Relaxed crystal structures

MnB2O4 (C2), relaxed in r2SCAN+U:
{"group": "C2", "cell": {"a": 4.376, "b": 7.451, "c": 7.239, "beta": 94.33}, "sites": [["Mn", "2a", 0, 0.5, 0], ["Mn", "2b", 0, 0.5197, 0.5], ["B", "4c", -0.0216, 0.1735, 0.3075], ["B", "4c", -0.0244, 0.8407, 0.1924], ["O", "4c", 0.0871, -0.0118, 0.3147], ["O", "4c", 0.6495, 0.175, 0.237], ["O", "4c", 0.6483, 0.7975, 0.1979], ["O", "2a", 0, 0.9102, 0], ["O", "2b", 0, 0.2422, 0.5]]}
